Relaxed structures from a DFT study of interstitial H at the coherent twin boundary on (111) in InAs (F-43m)

They can include metastable forms and reference structures, such as a clean host or a free molecule. Learned potentials proposed many of the starting structures, and made any amorphous part.

A guest at one site (As120HIn120, charge +1), relaxed in r2SCAN:
241
Lattice="12.9594 -7.4821 0 0 14.9643 0 0 0 35.287" pbc="T T T"
As 10.802 -3.73 2.617
As 0.015 -0.008 2.625
As 4.322 -0.011 2.628
As 8.639 -0.016 2.625
As 2.163 3.726 2.63
As 6.475 3.728 2.631
As 10.802 3.685 2.597
As 0.005 7.467 2.625
As 4.322 7.471 2.628
As 8.629 7.475 2.624
As 2.17 11.21 2.631
As 6.481 11.208 2.63
In 10.802 6.196 3.375
In 8.658 -4.988 3.477
In 12.946 -4.988 3.477
In 6.481 -1.261 3.501
In 10.802 -1.241 3.516
In 4.319 2.478 3.515
In 8.629 2.475 3.502
In 2.164 6.222 3.501
In 6.474 6.218 3.508
In 0.016 9.957 3.502
In 4.326 9.959 3.515
In 2.172 13.7 3.508
As 10.802 5.845 6.025
As 8.577 -4.945 6.139
As 6.454 -1.245 6.148
As 0.068 2.536 6.139
As 2.191 6.237 6.148
As 10.802 -1.256 6.164
As 2.175 -1.245 6.158
As 8.627 2.44 6.151
As 4.314 2.487 6.163
As 6.47 6.238 6.158
As 0.018 9.921 6.151
As 4.331 9.969 6.163
H 10.806 7.293 6.524
In 8.61 -2.442 7.058
In 2.181 1.232 7.097
In 6.46 1.231 7.06
In 10.802 1.233 7.065
In 8.539 4.9 7.082
In 0.035 5.039 7.058
In 4.323 4.974 7.065
In 2.185 8.712 7.06
In 6.465 8.714 7.097
In 0.107 12.381 7.081
In 4.323 12.457 7.065
In 10.802 -5.68 7.253
As 4.324 -2.495 9.714
As 8.639 -2.482 9.71
As 2.163 1.248 9.736
As 6.479 1.248 9.71
As 10.802 1.249 9.712
As 0.005 5 9.71
As 4.32 4.988 9.714
As 8.625 4.982 9.716
As 2.165 8.73 9.71
As 6.481 8.73 9.736
As 0.019 12.464 9.716
As 10.802 -6.206 9.798
In 8.611 -4.957 10.639
In 2.174 -1.248 10.615
In 6.477 -1.241 10.605
In 10.802 -1.242 10.602
In 0.032 2.525 10.639
In 4.329 2.498 10.608
In 8.639 2.483 10.604
In 2.166 6.241 10.605
In 6.47 6.235 10.614
In 10.802 6.201 10.573
In 0.004 9.965 10.604
In 4.315 9.98 10.608
As 2.164 -1.247 13.248
As 6.481 -1.242 13.242
As 10.802 -1.241 13.239
As 4.323 2.497 13.245
As 8.642 2.497 13.24
As 2.163 6.24 13.242
As 6.48 6.235 13.248
As 10.802 6.246 13.215
As 0.003 9.979 13.24
As 4.322 9.979 13.245
As 8.636 -4.976 13.267
As 0.008 2.506 13.267
In 6.472 -3.73 14.138
In 10.802 -3.729 14.135
In 0.003 0.001 14.121
In 4.323 0.004 14.129
In 8.642 0.003 14.126
In 6.482 3.741 14.129
In 10.802 3.749 14.114
In 2.172 3.752 14.138
In 0.002 7.486 14.126
In 4.32 7.486 14.129
In 8.641 7.483 14.121
In 2.162 11.223 14.129
As 6.479 -3.737 16.774
As 10.801 -3.737 16.772
As -0.001 0 16.761
As 4.321 0.001 16.768
As 8.641 0.002 16.765
As 2.164 3.745 16.774
As 6.482 3.742 16.768
As 10.801 3.746 16.756
As 0.002 7.485 16.765
As 4.322 7.483 16.768
As 8.644 7.482 16.761
As 2.161 11.224 16.768
In 10.801 -6.234 17.646
In 2.16 1.247 17.645
In 6.481 1.248 17.649
In 10.801 1.252 17.642
In 8.642 4.989 17.645
In 2.161 8.73 17.649
In 6.483 8.729 17.645
In 0 12.471 17.646
In 4.318 -2.492 17.652
In 8.64 -2.49 17.65
In 0.002 4.992 17.651
In 4.324 4.99 17.652
As 10.801 -6.236 20.287
As 4.32 -2.495 20.292
As 8.641 -2.494 20.29
As 2.16 1.245 20.286
As 6.481 1.246 20.289
As 10.801 1.248 20.284
As 0.001 4.988 20.291
As 4.322 4.987 20.292
As 8.642 4.987 20.286
As 2.161 8.728 20.289
As 6.482 8.727 20.286
As 0 12.469 20.286
In 8.64 -4.99 21.166
In 6.48 -1.248 21.169
In 10.8 -1.246 21.167
In 0.001 2.492 21.166
In 4.32 2.492 21.167
In 8.641 2.493 21.166
In 2.161 6.234 21.169
In 6.482 6.234 21.168
In 10.8 6.234 21.167
In 0 9.975 21.166
In 4.322 9.974 21.167
In 2.159 13.716 21.168
As 6.48 -1.251 23.81
As 10.8 -1.25 23.808
As 0.001 2.49 23.808
As 4.32 2.49 23.808
As 8.641 2.49 23.808
As 2.161 6.231 23.81
As 6.481 6.231 23.809
As 10.8 6.231 23.809
As 0 9.972 23.808
As 4.321 9.972 23.808
As 8.64 9.972 23.808
As 2.16 13.714 23.809
In 10.8 -3.746 24.689
In 4.319 -0.004 24.692
In 8.639 -0.004 24.691
In 2.16 3.737 24.691
In 6.48 3.736 24.69
In 10.8 3.737 24.692
In 0 7.478 24.691
In 4.321 7.478 24.692
In 8.64 7.478 24.692
In 2.16 11.219 24.69
In 6.48 11.219 24.692
In 0 14.96 24.692
As 10.801 -3.749 27.342
As 4.321 -0.006 27.345
As 8.641 -0.006 27.345
As 2.161 3.735 27.345
As 6.48 3.735 27.344
As 10.801 3.734 27.345
As 0.001 7.476 27.345
As 4.321 7.476 27.345
As 8.641 7.475 27.346
As 2.161 11.217 27.344
As 6.481 11.217 27.346
As 0.001 14.957 27.346
In 6.481 -1.253 28.219
In 10.801 -1.256 28.215
In 0.001 2.487 28.219
In 4.321 2.488 28.22
In 8.64 2.488 28.219
In 2.162 6.229 28.219
In 6.481 6.228 28.22
In 10.801 6.228 28.221
In 0.002 9.97 28.219
In 4.321 9.97 28.22
In 8.641 9.969 28.219
In 2.162 13.71 28.22
As 6.48 -1.255 30.866
As 10.801 -1.262 30.86
As 0.001 2.484 30.865
As 4.322 2.485 30.866
As 8.64 2.485 30.865
As 2.162 6.227 30.866
As 6.48 6.225 30.866
As 10.801 6.225 30.868
As 0.002 9.967 30.865
As 4.32 9.968 30.866
As 8.641 9.966 30.865
As 2.162 13.707 30.866
In 8.64 -2.504 31.737
In 2.162 1.238 31.737
In 6.481 1.238 31.741
In 10.801 1.232 31.728
In 0.003 4.978 31.737
In 4.321 4.979 31.741
In 8.64 4.979 31.74
In 2.161 8.72 31.741
In 6.48 8.72 31.737
In 10.801 8.719 31.739
In 0.003 12.461 31.74
In 4.322 12.461 31.741
As 8.638 -2.506 34.386
As 2.165 1.237 34.386
As 6.482 1.237 34.391
As 10.801 1.221 34.374
As 0.006 4.976 34.386
As 4.321 4.977 34.391
As 8.64 4.975 34.391
As 2.162 8.719 34.391
As 6.478 8.719 34.386
As 10.801 8.718 34.39
As 0.003 12.458 34.391
As 4.322 12.459 34.391
In 10.802 -3.748 35.249
In 10.802 3.711 35.236
In 4.323 -0.011 35.264
In 8.641 -0.013 35.261
In 2.163 3.728 35.264
In 6.48 3.73 35.265
In 0.003 7.469 35.261
In 4.321 7.471 35.264
In 8.638 7.473 35.255
In 2.164 11.212 35.266
In 6.481 11.211 35.264
In 0.006 14.955 35.255

A guest at one site (As120HIn120, charge +1), relaxed in r2SCAN:
241
Lattice="12.9594 -7.4821 0 0 14.9643 0 0 0 35.287" pbc="T T T"
As 6.492 -3.739 2.631
As 10.805 -3.734 2.622
As 0.013 0.004 2.63
As 4.332 -0.002 2.624
As 8.652 0.004 2.629
As 2.168 3.747 2.624
As 10.816 3.749 2.631
As 6.504 3.751 2.616
As 0.011 7.487 2.631
As 4.333 7.486 2.629
As 8.658 7.487 2.631
As 2.172 11.219 2.622
In 8.653 -4.985 3.507
In 2.172 -1.254 3.491
In 6.495 -1.244 3.5
In 10.812 -1.243 3.504
In 0.003 2.503 3.491
In 4.341 2.503 3.459
In 8.658 2.499 3.497
In 2.173 6.241 3.5
In 6.497 6.243 3.497
In 10.816 6.241 3.514
In 0.013 9.981 3.507
In 4.332 9.979 3.504
As 2.179 -1.25 6.142
As 0.011 2.506 6.142
As 4.384 2.527 6.114
As 8.672 2.508 6.148
As 6.511 6.25 6.148
As 8.662 -4.983 6.157
As 6.498 -1.248 6.152
As 10.813 -1.243 6.154
As 2.171 6.245 6.152
As 10.823 6.245 6.167
As 0.019 9.987 6.158
As 4.333 9.979 6.153
In 2.224 1.28 6.892
In 4.336 -2.492 7.031
In 8.657 -2.492 7.042
In 10.822 1.249 7.034
In 6.517 1.251 6.997
In 0.014 4.995 7.031
In 4.345 5.012 6.997
In 8.663 4.997 7.043
In 2.174 8.737 7.042
In 6.497 8.741 7.034
In 10.818 -6.227 7.057
In 0.019 12.476 7.057
H 0.67 0.383 8.988
As 1.888 1.086 9.573
As 8.635 -2.505 9.7
As 12.947 -2.468 9.692
As 6.515 1.198 9.668
As 10.793 1.227 9.691
As 4.299 5.037 9.668
As 8.647 4.988 9.701
As 12.958 4.95 9.719
As 2.151 8.724 9.7
As 6.462 8.727 9.691
As 10.769 8.74 9.719
As 4.34 12.441 9.692
In 12.871 -4.913 10.647
In 6.48 -1.29 10.616
In 10.778 -1.252 10.598
In 8.668 2.498 10.59
In 12.942 2.464 10.596
In 10.811 6.237 10.595
In 2.127 6.25 10.616
In 6.502 6.251 10.59
In 4.309 9.954 10.599
In 8.608 9.969 10.596
In 2.184 13.597 10.647
In 4.692 2.705 10.726
As 6.493 -1.262 13.247
As 10.796 -1.255 13.238
As 8.633 2.487 13.231
As 12.949 2.483 13.236
As 2.156 6.248 13.247
As 6.474 6.226 13.231
As 10.792 6.227 13.235
As 4.315 9.971 13.238
As 8.629 9.967 13.236
As 12.944 -4.99 13.269
As 4.291 2.473 13.279
As 2.154 13.699 13.269
In 10.775 -3.742 14.139
In 4.33 -0.05 14.135
In 8.646 -0.003 14.13
In 12.945 -0.001 14.134
In 6.49 3.743 14.141
In 10.795 3.735 14.124
In 2.126 3.768 14.135
In 4.324 7.483 14.13
In 8.636 7.475 14.124
In 12.943 7.469 14.13
In 2.151 11.196 14.139
In 6.475 11.205 14.134
As 10.792 -3.747 16.774
As 4.316 -0.005 16.769
As 8.639 -0.006 16.767
As 12.955 -0.007 16.771
As 2.158 3.735 16.769
As 6.473 3.733 16.774
As 10.794 3.733 16.763
As 4.318 7.478 16.768
As 8.634 7.476 16.763
As 12.953 7.475 16.767
As 2.154 11.214 16.774
As 6.475 11.217 16.771
In 2.152 1.239 17.65
In 8.639 4.984 17.649
In 8.633 -2.499 17.655
In 12.953 -2.5 17.653
In 6.479 1.236 17.653
In 10.797 1.242 17.654
In 4.314 4.987 17.654
In 12.952 4.98 17.651
In 2.156 8.72 17.655
In 6.477 8.723 17.654
In 10.792 8.721 17.651
In 4.315 12.462 17.653
As 8.637 -2.498 20.293
As 12.958 -2.5 20.291
As 2.158 1.242 20.288
As 6.478 1.242 20.291
As 10.798 1.243 20.292
As 4.318 4.983 20.291
As 8.636 4.983 20.288
As 12.956 4.983 20.29
As 2.159 8.723 20.293
As 6.478 8.725 20.292
As 10.797 8.723 20.29
As 4.317 12.466 20.291
In 12.957 -4.994 21.171
In 6.477 -1.252 21.174
In 10.798 -1.252 21.172
In 4.318 2.489 21.171
In 8.638 2.489 21.172
In 12.958 2.489 21.173
In 2.157 6.23 21.174
In 6.478 6.231 21.172
In 10.796 6.229 21.171
In 4.318 9.972 21.172
In 8.638 9.972 21.173
In 2.156 13.712 21.171
As 6.479 -1.25 23.813
As 10.8 -1.25 23.812
As 0 2.49 23.811
As 4.32 2.491 23.811
As 8.64 2.491 23.811
As 2.16 6.231 23.813
As 6.48 6.232 23.812
As 10.799 6.231 23.811
As 0.001 9.973 23.812
As 4.32 9.973 23.812
As 8.64 9.973 23.812
As 2.16 13.714 23.811
In 10.8 -3.744 24.697
In 4.319 -0.003 24.696
In 8.64 -0.003 24.696
In 2.16 3.737 24.696
In 6.479 3.738 24.697
In 10.8 3.738 24.696
In 0 7.479 24.697
In 4.32 7.479 24.696
In 8.64 7.479 24.696
In 2.16 11.22 24.697
In 6.48 11.22 24.697
In 0 14.961 24.696
As 6.484 -3.743 27.348
As 10.803 -3.742 27.348
As 0.004 -0.001 27.347
As 4.323 -0.001 27.348
As 8.643 -0.001 27.347
As 2.164 3.739 27.347
As 6.483 3.74 27.348
As 10.803 3.74 27.348
As 0.004 7.481 27.348
As 4.324 7.481 27.348
As 8.643 7.481 27.348
As 2.164 11.222 27.348
In 8.644 -4.989 28.225
In 2.164 -1.248 28.225
In 6.484 -1.248 28.224
In 10.804 -1.248 28.225
In 0.004 2.493 28.225
In 4.324 2.493 28.225
In 8.644 2.493 28.225
In 2.164 6.234 28.224
In 6.484 6.234 28.225
In 10.804 6.235 28.223
In 0.004 9.975 28.225
In 4.324 9.975 28.225
As 8.646 -4.988 30.869
As 2.167 -1.247 30.869
As 6.486 -1.247 30.867
As 10.805 -1.246 30.869
As 0.007 2.495 30.869
As 4.326 2.494 30.869
As 8.647 2.495 30.869
As 2.166 6.235 30.867
As 6.487 6.236 30.869
As 10.808 6.236 30.867
As 0.007 9.976 30.869
As 4.327 9.975 30.869
In 10.807 -6.234 31.744
In 4.327 -2.494 31.743
In 8.646 -2.493 31.743
In 2.167 1.248 31.744
In 6.487 1.248 31.743
In 10.807 1.248 31.746
In 0.007 4.99 31.743
In 4.327 4.989 31.743
In 8.649 4.99 31.742
In 2.167 8.729 31.743
In 6.488 8.73 31.746
In 0.007 12.471 31.744
As 10.81 -6.233 34.391
As 4.33 -2.494 34.39
As 8.647 -2.491 34.39
As 2.169 1.249 34.392
As 6.49 1.249 34.39
As 10.81 1.251 34.394
As 0.008 4.992 34.39
As 4.33 4.99 34.39
As 8.654 4.993 34.388
As 2.17 8.728 34.39
As 6.491 8.731 34.394
As 0.011 12.473 34.391
In 6.49 -3.74 35.268
In 10.808 -3.737 35.261
In 0.01 0.002 35.267
In 4.33 0.001 35.261
In 8.65 0.003 35.266
In 2.169 3.745 35.261
In 6.495 3.746 35.255
In 10.812 3.745 35.268
In 0.01 7.485 35.268
In 4.331 7.484 35.266
In 8.653 7.485 35.268
In 2.17 11.223 35.261

A guest at one site (As120HIn120, charge +1), relaxed in r2SCAN:
241
Lattice="12.9594 -7.4821 0 0 14.9643 0 0 0 35.287" pbc="T T T"
As 6.483 -3.742 2.633
As 10.804 -3.742 2.633
As 0.004 -0.001 2.633
As 4.324 -0.001 2.633
As 8.643 -0.001 2.633
As 2.164 3.74 2.633
As 6.484 3.74 2.633
As 10.804 3.74 2.633
As 0.005 7.482 2.631
As 4.324 7.481 2.633
As 8.644 7.48 2.631
As 2.164 11.222 2.633
In 8.644 -4.99 3.505
In 2.165 -1.248 3.508
In 6.484 -1.247 3.509
In 10.805 -1.247 3.505
In 0.005 2.493 3.508
In 4.324 2.493 3.508
In 8.644 2.493 3.508
In 2.165 6.235 3.507
In 6.485 6.234 3.508
In 10.804 6.234 3.507
In 0.005 9.975 3.508
In 4.324 9.975 3.508
As 2.166 -1.249 6.155
As 6.486 -1.249 6.156
As 10.808 -1.246 6.15
As 0.006 2.493 6.155
As 4.326 2.492 6.155
As 8.646 2.493 6.155
As 2.167 6.234 6.153
As 6.487 6.234 6.155
As 10.805 6.232 6.153
As 0.006 9.974 6.154
As 4.325 9.974 6.155
As 8.645 9.971 6.15
In 10.806 -6.238 7.031
In 4.326 -2.497 7.034
In 8.651 -2.498 7.022
In 2.166 1.246 7.033
In 6.487 1.247 7.034
In 10.806 1.246 7.035
In 0.008 4.988 7.031
In 4.327 4.987 7.031
In 8.647 4.987 7.035
In 2.166 8.727 7.035
In 6.486 8.728 7.035
In 0.006 12.468 7.031
As 4.327 -2.498 9.693
As 8.66 -2.504 9.678
As 2.167 1.244 9.693
As 6.488 1.244 9.693
As 10.806 1.245 9.693
As 0.009 4.989 9.69
As 4.328 4.989 9.689
As 8.647 4.986 9.694
As 2.166 8.726 9.694
As 6.486 8.727 9.693
As 10.805 8.723 9.689
As 0.004 12.465 9.689
In 6.502 -1.259 10.538
In 8.647 -4.993 10.564
In 10.808 -1.25 10.564
In 0.003 2.493 10.551
In 4.326 2.496 10.557
In 8.647 2.492 10.566
In 2.168 6.232 10.567
In 6.487 6.233 10.566
In 10.807 6.231 10.567
In 0.007 9.972 10.566
In 4.326 9.972 10.566
In 2.162 13.712 10.557
As 12.947 -4.98 13.204
As 6.524 -1.271 13.185
As 10.81 -1.249 13.214
As 4.329 2.505 13.212
As 8.651 2.496 13.217
As 2.17 6.231 13.218
As 6.487 6.232 13.216
As 10.809 6.23 13.218
As 0.008 9.973 13.216
As 4.325 9.967 13.217
As 8.648 9.97 13.214
As 2.156 13.706 13.212
In 4.349 -0.016 13.963
In 10.791 -3.735 14.102
In 0.005 0.017 14.066
In 8.658 0.005 14.092
In 2.148 3.73 14.066
In 6.496 3.742 14.095
In 10.812 3.738 14.1
In 0.009 7.479 14.09
In 4.33 7.475 14.1
In 8.648 7.478 14.09
In 2.169 11.21 14.095
In 6.486 11.206 14.091
As 4.653 -0.192 16.613
As 8.689 -0.01 16.742
As 10.805 3.746 16.748
As 2.152 3.821 16.729
As 6.484 3.752 16.746
As 0.009 7.509 16.739
As 4.32 7.477 16.748
As 8.622 7.463 16.739
As 12.888 7.451 16.729
As 2.153 11.215 16.746
As 6.514 11.187 16.742
As 10.802 -3.742 16.751
H 3.4 0.529 17.118
In 8.648 -2.498 17.648
In 12.925 -2.441 17.644
In 10.821 1.26 17.645
In 8.649 4.985 17.647
In 2.168 8.723 17.647
In 6.48 8.705 17.645
In 10.738 8.733 17.644
In 6.602 1.293 17.673
In 4.343 5 17.67
In 4.342 12.342 17.672
In 0.002 12.445 17.67
In 1.682 1.525 17.838
As 10.791 -6.23 20.288
As 4.319 -2.494 20.299
As 8.639 -2.493 20.287
As 12.951 -2.488 20.288
As 6.48 1.249 20.299
As 10.794 1.249 20.286
As 4.315 5.012 20.3
As 8.633 4.99 20.288
As 12.937 4.981 20.3
As 2.156 8.735 20.287
As 6.476 8.734 20.286
As 2.145 1.256 20.373
In 12.916 -4.963 21.226
In 6.485 -1.25 21.179
In 10.792 -1.24 21.179
In 4.339 2.53 21.178
In 8.643 2.501 21.185
In 12.952 2.484 21.183
In 2.144 6.247 21.182
In 6.485 6.247 21.183
In 10.782 6.243 21.182
In 4.315 9.97 21.185
In 8.63 9.98 21.179
In 2.139 13.683 21.178
As 8.634 -4.986 23.816
As 12.947 -4.98 23.849
As 2.157 -1.244 23.814
As 6.478 -1.246 23.815
As 10.795 -1.243 23.816
As 4.316 2.495 23.814
As 8.636 2.497 23.82
As 12.956 2.495 23.819
As 2.155 6.241 23.818
As 6.477 6.238 23.819
As 10.793 6.237 23.818
As 4.316 9.978 23.82
In 6.476 -3.74 24.707
In 10.781 -3.73 24.719
In 4.319 0 24.704
In 8.636 0.003 24.707
In 12.954 0.002 24.711
In 2.16 3.749 24.708
In 6.476 3.745 24.707
In 10.796 3.743 24.708
In 4.316 7.484 24.708
In 8.635 7.486 24.711
In 12.953 7.478 24.708
In 2.155 11.224 24.707
As 12.958 -7.482 27.355
As 6.477 -3.739 27.354
As 10.794 -3.737 27.364
As 4.317 0.002 27.352
As 8.637 0.002 27.354
As 12.957 0.001 27.358
As 2.159 3.743 27.355
As 6.477 3.743 27.354
As 10.798 3.743 27.355
As 4.318 7.484 27.355
As 8.638 7.485 27.358
As 2.158 11.225 27.354
In 8.635 -4.986 28.24
In 12.958 -4.986 28.234
In 2.159 -1.245 28.236
In 6.478 -1.245 28.235
In 10.796 -1.242 28.24
In 4.319 2.496 28.236
In 8.638 2.496 28.235
In 12.958 2.496 28.236
In 2.159 6.237 28.237
In 6.478 6.237 28.236
In 10.798 6.237 28.237
In 4.318 9.978 28.235
As 8.638 -4.987 30.879
As 2.16 -1.246 30.876
As 6.479 -1.246 30.875
As 10.799 -1.245 30.879
As 0 2.495 30.874
As 4.32 2.494 30.876
As 8.639 2.495 30.875
As 2.16 6.236 30.877
As 6.479 6.236 30.876
As 10.799 6.236 30.877
As 0 9.977 30.876
As 4.319 9.977 30.875
In 10.8 -6.234 31.755
In 4.32 -2.493 31.755
In 8.639 -2.493 31.756
In 2.16 1.248 31.755
In 6.48 1.248 31.755
In 10.8 1.249 31.756
In 0 4.989 31.755
In 4.32 4.989 31.755
In 8.64 4.989 31.755
In 2.16 8.73 31.755
In 6.479 8.73 31.756
In 0.001 12.471 31.755
As 10.802 -6.235 34.397
As 4.322 -2.494 34.398
As 8.641 -2.494 34.399
As 2.162 1.247 34.398
As 6.482 1.247 34.398
As 10.801 1.247 34.398
As 0.002 4.988 34.397
As 4.322 4.988 34.398
As 8.642 4.987 34.397
As 2.162 8.729 34.397
As 6.481 8.729 34.398
As 0.002 12.47 34.398
In 6.482 -3.741 35.275
In 10.802 -3.741 35.275
In 0.003 0 35.275
In 4.322 0 35.275
In 8.642 0 35.275
In 2.162 3.741 35.275
In 6.482 3.741 35.275
In 10.802 3.741 35.275
In 0.003 7.483 35.273
In 4.322 7.482 35.275
In 8.642 7.482 35.273
In 2.162 11.223 35.275

A guest at one site (As120HIn120, charge +1), relaxed in r2SCAN:
241
Lattice="12.9594 -7.4821 0 0 14.9643 0 0 0 35.287" pbc="T T T"
As 6.48 -3.739 2.632
As 10.799 -3.738 2.635
As 0 0.002 2.634
As 4.319 0.002 2.633
As 8.639 0.003 2.634
As 2.16 3.743 2.634
As 6.48 3.744 2.633
As 10.8 3.744 2.632
As -0.001 7.484 2.635
As 4.32 7.484 2.634
As 8.64 7.485 2.633
As 2.16 11.225 2.634
In 8.639 -4.985 3.508
In 2.16 -1.245 3.508
In 6.48 -1.245 3.507
In 10.799 -1.244 3.51
In 0 2.497 3.509
In 4.32 2.497 3.509
In 8.64 2.498 3.507
In 2.16 6.238 3.509
In 6.481 6.238 3.508
In 10.8 6.237 3.508
In 0 9.979 3.508
In 4.321 9.979 3.508
As 8.636 -4.984 6.154
As 12.957 -4.985 6.155
As 2.158 -1.245 6.154
As 6.478 -1.245 6.153
As 10.796 -1.242 6.157
As 4.319 2.497 6.155
As 8.639 2.499 6.153
As 12.956 2.499 6.154
As 2.159 6.239 6.155
As 6.479 6.239 6.155
As 10.798 6.237 6.154
As 4.32 9.981 6.154
In 10.796 -6.233 7.029
In 4.319 -2.49 7.036
In 8.636 -2.49 7.035
In 12.957 -2.49 7.031
In 2.159 1.249 7.032
In 6.481 1.249 7.028
In 10.797 1.253 7.036
In 4.32 4.993 7.032
In 8.638 4.992 7.036
In 2.159 8.736 7.029
In 6.478 8.733 7.035
In -0.001 12.474 7.035
As 4.316 -2.488 9.695
As 8.631 -2.491 9.695
As 12.954 -2.489 9.691
As 2.159 1.25 9.69
As 6.485 1.246 9.684
As 10.794 1.257 9.695
As 4.319 4.99 9.69
As 8.635 4.992 9.695
As 12.955 4.993 9.694
As 2.157 8.742 9.687
As 6.475 8.734 9.694
As 10.789 8.728 9.686
In 12.95 -4.989 10.543
In 2.158 6.246 10.543
In 8.635 -4.985 10.566
In 2.155 -1.243 10.567
In 6.473 -1.241 10.573
In 10.79 -1.24 10.554
In 4.328 2.491 10.551
In 8.632 2.5 10.573
In 12.956 2.5 10.566
In 6.476 6.24 10.567
In 10.794 6.237 10.567
In 4.317 9.982 10.567
As 12.925 -5.004 13.196
As 6.463 -1.232 13.224
As 10.776 -1.231 13.208
As 4.307 2.503 13.196
As 8.62 2.504 13.224
As 12.952 2.507 13.218
As 6.48 6.241 13.218
As 10.792 6.238 13.217
As 2.158 6.275 13.197
As 4.315 9.984 13.217
As 8.627 9.98 13.218
As 2.157 13.717 13.218
In 2.114 3.768 13.97
In 6.472 -3.729 14.093
In 10.785 -3.723 14.058
In 4.301 0.013 14.108
In 8.619 0.014 14.102
In 12.938 0.006 14.058
In 10.786 3.744 14.093
In 6.46 3.754 14.109
In 4.331 7.493 14.093
In 8.638 7.487 14.101
In 12.957 7.469 14.093
In 2.156 11.224 14.101
H 3.6 2.92 16.143
As 10.771 -3.78 16.721
As 2.36 3.627 16.672
As 10.813 3.743 16.742
As 0.02 7.532 16.721
As 4.331 7.517 16.744
As 8.644 7.477 16.75
As 12.937 7.458 16.744
As 2.169 11.226 16.75
As 6.487 11.213 16.742
As 4.317 -0.02 16.763
As 8.631 0.006 16.751
As 6.497 3.758 16.764
In 8.615 -2.484 17.641
In 6.468 1.256 17.646
In 10.778 1.267 17.642
In 8.663 4.985 17.643
In 6.501 8.733 17.65
In 0.009 12.452 17.649
In 4.336 12.455 17.642
In 2.128 1.136 17.705
In 4.401 5.075 17.707
In 10.797 8.696 17.667
In 2.189 8.751 17.667
In 12.612 -2.29 17.78
As 4.331 -2.498 20.285
As 8.648 -2.496 20.284
As 2.168 1.233 20.326
As 6.489 1.243 20.287
As 10.807 1.243 20.284
As 0.029 4.973 20.339
As 4.337 4.991 20.328
As 8.65 4.983 20.285
As 2.165 8.746 20.299
As 6.486 8.727 20.29
As 10.79 8.719 20.299
As 0.007 12.469 20.29
In 8.635 -4.986 21.183
In 12.95 -5.032 21.19
In 6.485 -1.249 21.176
In 10.789 -1.24 21.195
In 4.338 2.484 21.185
In 8.645 2.492 21.176
In 12.956 2.498 21.183
In 6.507 6.24 21.192
In 10.805 6.221 21.184
In 2.194 6.267 21.191
In 4.335 9.981 21.184
In 2.17 13.693 21.192
As 8.643 -4.99 23.819
As 6.487 -1.251 23.814
As 10.808 -1.25 23.826
As 0.005 2.493 23.823
As 4.328 2.491 23.82
As 8.648 2.492 23.814
As 2.164 6.234 23.823
As 6.49 6.234 23.826
As 10.806 6.233 23.82
As 0.004 9.976 23.819
As 4.326 9.974 23.82
As 2.168 13.711 23.825
In 6.484 -3.742 24.711
In 10.801 -3.747 24.711
In 4.328 -0.005 24.708
In 8.641 0 24.706
In 2.169 3.737 24.707
In 6.489 3.737 24.708
In 10.804 3.739 24.711
In 0.007 7.486 24.711
In 4.328 7.481 24.709
In 8.648 7.481 24.712
In 2.166 11.218 24.712
In 0.006 14.959 24.709
As 6.484 -3.742 27.357
As 10.804 -3.742 27.357
As 0.005 -0.001 27.356
As 4.325 -0.001 27.355
As 8.645 -0.001 27.354
As 2.165 3.74 27.355
As 6.485 3.739 27.355
As 10.804 3.74 27.357
As 0.005 7.481 27.357
As 4.325 7.481 27.356
As 8.646 7.482 27.359
As 2.164 11.22 27.359
In 8.644 -4.988 28.239
In 2.166 -1.248 28.236
In 6.485 -1.247 28.237
In 10.804 -1.248 28.237
In 0.005 2.493 28.237
In 4.325 2.493 28.236
In 8.645 2.493 28.237
In 2.165 6.234 28.237
In 6.486 6.234 28.236
In 10.805 6.235 28.238
In 0.004 9.976 28.239
In 4.325 9.975 28.238
As 8.643 -4.988 30.878
As 2.163 -1.247 30.876
As 6.483 -1.247 30.877
As 10.802 -1.247 30.877
As 0.003 2.494 30.877
As 4.323 2.494 30.876
As 8.642 2.493 30.877
As 2.163 6.235 30.877
As 6.483 6.235 30.876
As 10.803 6.235 30.878
As 0.003 9.976 30.878
As 4.323 9.976 30.878
In 10.803 -6.235 31.756
In 4.323 -2.494 31.755
In 8.643 -2.493 31.756
In 2.163 1.247 31.755
In 6.482 1.247 31.756
In 10.802 1.247 31.756
In 0.003 4.988 31.756
In 4.323 4.988 31.755
In 8.643 4.988 31.755
In 2.163 8.729 31.756
In 6.483 8.729 31.756
In 0.004 12.471 31.756
As 10.801 -6.234 34.399
As 4.321 -2.493 34.398
As 8.641 -2.493 34.399
As 2.161 1.248 34.398
As 6.481 1.248 34.399
As 10.801 1.248 34.399
As 0.001 4.989 34.399
As 4.321 4.989 34.398
As 8.641 4.989 34.398
As 2.161 8.73 34.399
As 6.481 8.73 34.399
As 0.002 12.472 34.399
In 6.481 -3.74 35.274
In 10.801 -3.739 35.276
In 0.002 0.002 35.276
In 4.321 0.001 35.276
In 8.641 0.002 35.276
In 2.162 3.742 35.276
In 6.481 3.743 35.276
In 10.801 3.743 35.274
In 0.001 7.483 35.276
In 4.321 7.483 35.276
In 8.642 7.484 35.276
In 2.162 11.224 35.276
